Relaxed structures: NbB2 on AlSb(110)

The contact is strained to fit the semiconductor's face, in one or more orientations, and the learned potential PET-MAD chose the terminations. DFT then relaxed each cell, with the semiconductor's middle held.

A periodic cell with two interfaces (Al44B80Nb48Sb44), relaxed in r2SCAN:
216
Lattice="0 6.1803 0 -13.1104 0 0 -0.0426 1.5523 46.1472" pbc="T T T"
Sb -10.925 1.545 1.093
Sb -6.555 1.545 1.093
Sb -2.185 1.545 1.093
Al -8.74 6.18 1.093
Al -4.37 6.18 1.093
Al 0 6.18 1.093
Al -10.925 3.09 3.278
Al -6.555 3.09 3.278
Al -2.185 3.09 3.278
Sb -13.11 4.635 3.278
Sb -8.74 4.635 3.278
Sb -4.37 4.635 3.278
Sb -10.925 1.545 5.463
Sb -6.555 1.545 5.463
Sb -2.185 1.545 5.463
Al -13.11 6.18 5.463
Al -8.74 6.18 5.463
Al -4.37 6.18 5.463
Al -10.934 3.107 7.645
Al -6.562 3.102 7.638
Al -2.199 3.105 7.634
Sb -0.017 4.642 7.646
Sb -8.74 4.646 7.651
Sb -4.383 4.649 7.662
Sb -10.945 1.524 9.796
Sb -6.568 1.575 9.832
Sb -2.201 1.562 9.815
Al -8.761 6.213 9.824
Al -4.385 6.225 9.835
Al -0.012 6.203 9.82
Al -2.24 3.172 11.937
Al -10.955 3.009 11.992
Al -6.562 3.199 11.955
Sb -13.091 4.649 11.968
Sb -8.832 4.664 11.973
Sb -4.384 4.836 12.132
Sb -12.601 1.881 14.296
Sb -9.47 1.894 14.296
Sb -6.165 1.936 14.378
Sb -2.758 1.936 14.365
Al -12.688 5.053 14.619
Al -9.354 5.053 14.617
Al -2.951 5.015 14.724
Al -6.003 5.008 14.757
Nb -11.026 3.443 16.335
Nb -11.024 6.57 16.339
Nb -7.735 3.436 16.362
Nb -4.47 3.401 16.411
Nb -1.212 3.441 16.357
Nb -7.714 6.558 16.385
Nb -4.473 6.586 16.444
Nb -1.231 6.557 16.376
B -12.673 1.912 17.22
B -9.382 1.911 17.224
B -12.676 5.006 17.164
B -9.377 5.005 17.167
B -6.102 4.993 17.203
B -2.844 4.995 17.202
B -6.113 1.907 17.28
B -2.831 1.907 17.276
B -12.666 3.461 18.074
B -9.39 3.461 18.077
B -6.113 3.459 18.118
B -2.83 3.46 18.116
B -12.671 6.543 18.072
B -9.384 6.542 18.077
B -6.112 6.534 18.123
B -2.833 6.535 18.12
Nb -11.028 1.911 19.028
Nb -7.758 1.91 19.046
Nb -1.188 1.911 19.043
Nb -11.027 5.004 18.991
Nb -7.747 4.998 19.017
Nb -4.473 4.997 19.037
Nb -1.198 4.999 19.014
Nb -4.471 1.908 19.066
B -12.662 3.461 19.903
B -9.394 3.461 19.904
B -6.114 3.459 19.93
B -2.829 3.46 19.929
B -12.663 6.543 19.903
B -9.393 6.542 19.905
B -6.114 6.539 19.93
B -2.83 6.54 19.929
B -12.663 1.913 20.813
B -9.393 1.913 20.815
B -6.113 1.911 20.833
B -2.832 1.911 20.832
B -12.664 5.002 20.808
B -9.391 5.002 20.809
B -6.112 5 20.833
B -2.832 5 20.831
Nb -11.028 3.461 21.719
Nb -7.755 3.46 21.731
Nb -4.472 3.459 21.743
Nb -1.191 3.46 21.73
Nb -11.028 6.545 21.721
Nb -7.752 6.544 21.735
Nb -4.472 6.544 21.749
Nb -1.194 6.544 21.733
B -12.665 1.913 22.622
B -9.391 1.913 22.623
B -6.113 1.913 22.636
B -2.832 1.913 22.635
B -12.666 5.002 22.622
B -9.39 5.002 22.622
B -6.112 5.002 22.637
B -2.833 5.002 22.636
B -12.667 3.458 23.52
B -9.388 3.458 23.521
B -6.111 3.458 23.535
B -2.835 3.458 23.534
B -12.669 6.547 23.52
B -9.386 6.547 23.521
B -6.11 6.548 23.535
B -2.836 6.548 23.534
Nb -11.028 1.914 24.41
Nb -7.747 1.915 24.424
Nb -4.473 1.917 24.435
Nb -1.199 1.915 24.423
Nb -11.028 5 24.413
Nb -7.748 4.999 24.428
Nb -4.473 5 24.439
Nb -1.198 4.999 24.426
B -12.667 3.456 25.323
B -9.389 3.456 25.325
B -6.109 3.458 25.348
B -2.837 3.458 25.347
B -12.669 6.548 25.324
B -9.387 6.548 25.325
B -6.108 6.55 25.345
B -2.838 6.55 25.343
B -12.67 1.916 26.227
B -9.386 1.917 26.228
B -12.67 4.997 26.227
B -9.386 4.997 26.228
B -6.108 1.919 26.254
B -2.839 1.919 26.252
B -6.108 5 26.254
B -2.839 5 26.253
Nb -11.029 3.452 27.119
Nb -7.755 3.455 27.142
Nb -1.191 3.454 27.139
Nb -11.027 6.548 27.09
Nb -7.743 6.551 27.114
Nb -4.473 6.553 27.129
Nb -1.204 6.551 27.112
Nb -4.473 3.46 27.166
B -12.67 1.918 28.038
B -9.386 1.919 28.04
B -12.668 4.993 28.034
B -9.389 4.994 28.036
B -6.112 1.92 28.083
B -2.835 1.92 28.08
B -6.116 5.003 28.085
B -2.83 5.002 28.081
B -12.669 6.546 28.876
B -9.387 6.546 28.879
B -6.118 6.551 28.936
B -2.827 6.55 28.933
B -12.658 3.453 28.954
B -9.4 3.455 28.955
B -6.122 3.465 28.994
B -2.823 3.464 28.992
Nb -11.027 1.86 29.741
Nb -11.029 5.046 29.714
Nb -7.77 1.901 29.797
Nb -4.472 1.902 29.819
Nb -1.179 1.897 29.793
Nb -7.787 5.017 29.783
Nb -4.47 5.031 29.821
Nb -1.159 5.017 29.776
Al -12.557 3.469 31.403
Al -9.508 3.475 31.425
Al -6.134 3.514 31.536
Al -2.804 3.514 31.537
Sb -12.725 6.579 31.777
Sb -9.32 6.577 31.785
Sb -6.046 6.524 31.859
Sb -2.914 6.535 31.86
Sb -10.969 3.296 34.018
Al -4.425 1.466 34.157
Al -8.821 1.635 34.212
Al -0.033 1.656 34.2
Sb -6.56 3.11 34.184
Sb -2.301 3.122 34.181
Al -10.973 4.685 36.315
Al -6.599 4.664 36.33
Al -2.237 4.672 36.328
Sb -8.788 6.203 36.332
Sb -0.045 6.213 36.32
Sb -4.421 6.164 36.354
Al -8.79 1.565 38.513
Al -4.416 1.569 38.502
Al -0.043 1.564 38.511
Sb -10.973 3.109 38.487
Sb -6.609 3.103 38.503
Sb -2.222 3.106 38.499
Al -10.968 4.642 40.684
Al -6.598 4.642 40.684
Al -2.228 4.642 40.684
Sb -8.783 6.188 40.684
Sb -4.413 6.188 40.684
Sb -0.043 6.188 40.684
Al -8.783 1.552 42.87
Al -4.413 1.552 42.87
Al -0.043 1.552 42.87
Sb -10.968 3.097 42.87
Sb -6.598 3.097 42.87
Sb -2.228 3.097 42.87
Al -10.968 4.642 45.055
Al -6.598 4.642 45.055
Al -2.228 4.642 45.055
Sb -8.783 6.188 45.055
Sb -4.413 6.188 45.055
Sb -0.043 6.188 45.055
